Relaxed structures: P42/mnm ZnF2(110) on F-43m InSb(110)

3 cells of ZnF2(110) on 2 of InSb(110), with [1-10] along [001]; the film is strained by −1.4% and −1.8% in the plane and +1.2% along its normal. The learned potential PET-MAD placed the film on the substrate, for up to three pairs of terminations. DFT then relaxed up to 6 Å on each side of the interface, with the rest of the substrate held and the rest of the film rigid, and the same atoms of each slab alone.

The interface (72 F, 20 In, 20 Sb and 36 Zn atoms), relaxed in r2SCAN+rVV10:
148
Lattice="0 6.5275 0 -9.2313 0 0 0 0 56" pbc="T T F"
Sb -4.616 5.098 6.984
Sb 0 5.098 6.984
In -6.927 3.734 7.801
In -2.311 3.734 7.801
In -9.225 6.472 9.485
In -4.609 6.472 9.485
Sb -6.917 1.583 9.579
Sb -2.302 1.583 9.579
In -6.923 3.264 11.853
In -2.308 3.264 11.853
Sb -4.616 4.896 11.853
Sb 0 4.896 11.853
In -4.616 0 14.161
In 0 0 14.161
Sb -6.923 1.632 14.161
Sb -2.308 1.632 14.161
In -6.923 3.264 16.469
In -2.308 3.264 16.469
Sb -4.616 4.896 16.469
Sb 0 4.896 16.469
In -4.616 0 18.777
In 0 0 18.777
Sb -6.923 1.632 18.777
Sb -2.308 1.632 18.777
In -6.923 3.264 21.084
In -2.308 3.264 21.084
Sb -4.616 4.896 21.084
Sb 0 4.896 21.084
In -4.616 0 23.392
In 0 0 23.392
Sb -6.923 1.632 23.392
Sb -2.308 1.632 23.392
In -2.309 3.246 25.703
Sb -4.615 4.845 25.657
Sb -0.004 4.847 25.659
In -6.926 3.219 25.779
In -4.5 0.187 27.727
In -0.119 0.192 27.728
Sb -6.924 1.603 28.088
Sb -2.312 1.901 28.163
F -3.88 5.488 29.534
F -0.726 5.488 29.534
F -6.918 5.368 29.663
Zn -6.918 2.138 30.71
F -8.532 3.391 30.802
F -5.305 3.391 30.803
Zn -8.431 5.373 30.927
Zn -5.406 5.374 30.928
Zn -2.303 5.404 30.859
F -8.528 0.843 30.969
F -5.309 0.844 30.968
Zn -3.809 2.133 30.978
Zn -0.795 2.133 30.986
F -2.3 3.451 31.004
F -2.301 0.825 31.138
F -3.847 5.345 32.215
F -0.757 5.344 32.215
F -6.918 5.341 32.28
F -6.919 2.202 32.825
F -3.841 2.205 32.964
F -0.764 2.205 32.968
F -8.459 0.19 34.228
F -5.379 0.191 34.229
F -2.303 0.183 34.221
Zn -8.429 2.164 34.225
Zn -5.408 2.164 34.222
Zn -3.842 5.421 34.24
Zn -0.765 5.421 34.24
Zn -2.304 2.164 34.296
F -8.458 4.133 34.282
F -5.38 4.133 34.282
F -2.304 4.141 34.272
Zn -6.919 5.423 34.271
F -6.919 2.157 35.575
F -3.842 2.157 35.575
F -0.765 2.157 35.575
F -6.919 5.422 36.266
F -3.842 5.422 36.266
F -0.765 5.422 36.266
F -8.457 0.867 37.597
F -5.38 0.867 37.597
F -2.303 0.867 37.597
Zn -6.919 2.158 37.597
Zn -3.842 2.158 37.597
Zn -0.765 2.158 37.597
F -8.458 3.448 37.597
F -5.38 3.448 37.597
F -2.303 3.448 37.597
Zn -8.457 5.421 37.597
Zn -5.38 5.421 37.597
Zn -2.303 5.421 37.597
F -6.919 5.421 38.928
F -3.842 5.421 38.928
F -0.765 5.421 38.928
F -6.919 2.158 39.619
F -3.842 2.158 39.619
F -0.765 2.158 39.619
F -8.458 0.184 40.95
F -5.38 0.184 40.95
F -2.303 0.184 40.95
Zn -8.457 2.158 40.95
Zn -5.38 2.158 40.95
Zn -2.303 2.158 40.95
Zn -6.919 5.421 40.95
Zn -3.842 5.421 40.95
Zn -0.765 5.421 40.95
F -8.457 4.131 40.95
F -5.38 4.131 40.95
F -2.303 4.131 40.95
F -6.919 2.157 42.281
F -3.842 2.157 42.281
F -0.765 2.157 42.281
F -6.919 5.422 42.972
F -3.842 5.422 42.972
F -0.765 5.422 42.972
F -8.458 0.865 44.29
F -5.381 0.865 44.29
F -2.304 0.865 44.29
Zn -6.92 2.158 44.346
Zn -3.843 2.158 44.346
Zn -0.766 2.158 44.346
F -8.459 3.452 44.294
F -5.382 3.452 44.294
F -2.305 3.452 44.294
Zn -8.457 5.421 44.255
Zn -5.38 5.421 44.255
Zn -2.302 5.421 44.255
F -6.918 5.423 45.592
F -3.841 5.423 45.592
F -0.764 5.423 45.592
F -6.919 2.155 46.354
F -3.842 2.155 46.354
F -0.765 2.155 46.354
Zn -6.915 5.425 47.553
Zn -3.838 5.425 47.553
Zn -0.761 5.425 47.553
F -8.456 0.115 47.789
F -5.379 0.115 47.789
F -2.302 0.115 47.789
Zn -8.456 2.158 47.811
Zn -5.379 2.158 47.811
Zn -2.302 2.158 47.811
F -8.454 4.203 47.776
F -5.377 4.203 47.776
F -2.3 4.203 47.776
F -6.918 2.165 48.972
F -3.841 2.165 48.972
F -0.764 2.165 48.972

The strained slab of P42/mnm ZnF2(110) alone (72 F and 36 Zn atoms), relaxed in r2SCAN+rVV10:
108
Lattice="0 6.5275 0 -9.2313 0 0 0 0 33.6" pbc="T T F"
F -6.919 5.39 7.102
F -3.841 5.393 7.102
F -0.765 5.391 7.102
F -8.455 0.961 8.217
F -5.377 0.962 8.216
F -2.3 0.962 8.216
Zn -8.457 5.439 8.263
Zn -5.38 5.44 8.262
Zn -2.303 5.44 8.263
F -8.456 3.399 8.375
F -5.378 3.399 8.374
F -2.301 3.399 8.374
Zn -6.916 2.167 8.52
Zn -3.838 2.167 8.521
Zn -0.761 2.167 8.52
F -6.92 5.486 9.716
F -3.843 5.486 9.716
F -0.766 5.486 9.717
F -6.92 2.113 10.483
F -3.842 2.116 10.484
F -0.763 2.116 10.483
F -8.459 4.123 11.746
F -5.382 4.122 11.746
F -2.305 4.121 11.746
Zn -6.921 5.421 11.725
Zn -3.844 5.42 11.725
Zn -0.767 5.421 11.725
F -8.46 0.178 11.808
F -5.381 0.179 11.806
F -2.306 0.179 11.806
Zn -8.458 2.15 11.819
Zn -5.381 2.15 11.819
Zn -2.302 2.149 11.818
F -6.92 2.155 13.102
F -3.843 2.155 13.102
F -0.766 2.155 13.102
F -6.92 5.419 13.793
F -3.843 5.419 13.793
F -0.766 5.419 13.793
F -8.459 0.865 15.124
F -5.381 0.865 15.124
F -2.304 0.865 15.124
Zn -6.92 2.156 15.124
Zn -3.843 2.156 15.124
Zn -0.766 2.156 15.124
F -8.459 3.446 15.124
F -5.382 3.446 15.124
F -2.304 3.446 15.124
Zn -8.459 5.419 15.124
Zn -5.381 5.419 15.124
Zn -2.304 5.419 15.124
F -6.92 5.419 16.455
F -3.843 5.419 16.455
F -0.766 5.419 16.455
F -6.92 2.156 17.146
F -3.843 2.156 17.146
F -0.766 2.156 17.146
F -8.459 0.182 18.476
F -5.382 0.182 18.476
F -2.304 0.182 18.476
Zn -8.459 2.156 18.477
Zn -5.381 2.156 18.477
Zn -2.304 2.156 18.477
F -8.459 4.129 18.477
F -5.381 4.129 18.477
F -2.304 4.129 18.477
Zn -6.92 5.419 18.477
Zn -3.843 5.419 18.477
Zn -0.766 5.419 18.477
F -6.92 2.155 19.808
F -3.843 2.155 19.808
F -0.766 2.155 19.808
F -6.92 5.419 20.498
F -3.843 5.419 20.498
F -0.766 5.419 20.498
F -8.46 0.863 21.817
F -5.382 0.863 21.817
F -2.305 0.863 21.817
F -8.46 3.45 21.821
F -5.383 3.45 21.821
F -2.306 3.45 21.821
Zn -8.458 5.419 21.782
Zn -5.381 5.419 21.782
Zn -2.304 5.419 21.782
Zn -6.922 2.155 21.873
Zn -3.844 2.155 21.873
Zn -0.767 2.155 21.873
F -6.919 5.421 23.119
F -3.842 5.421 23.119
F -0.765 5.421 23.119
F -6.92 2.153 23.881
F -3.843 2.153 23.881
F -0.766 2.153 23.881
Zn -6.916 5.423 25.08
Zn -3.839 5.423 25.08
Zn -0.762 5.423 25.08
F -8.457 0.113 25.316
F -5.38 0.113 25.316
F -2.303 0.113 25.316
Zn -8.457 2.156 25.338
Zn -5.38 2.156 25.338
Zn -2.303 2.156 25.338
F -8.455 4.201 25.303
F -5.378 4.201 25.303
F -2.301 4.201 25.303
F -6.919 2.163 26.498
F -3.842 2.163 26.498
F -0.765 2.163 26.498
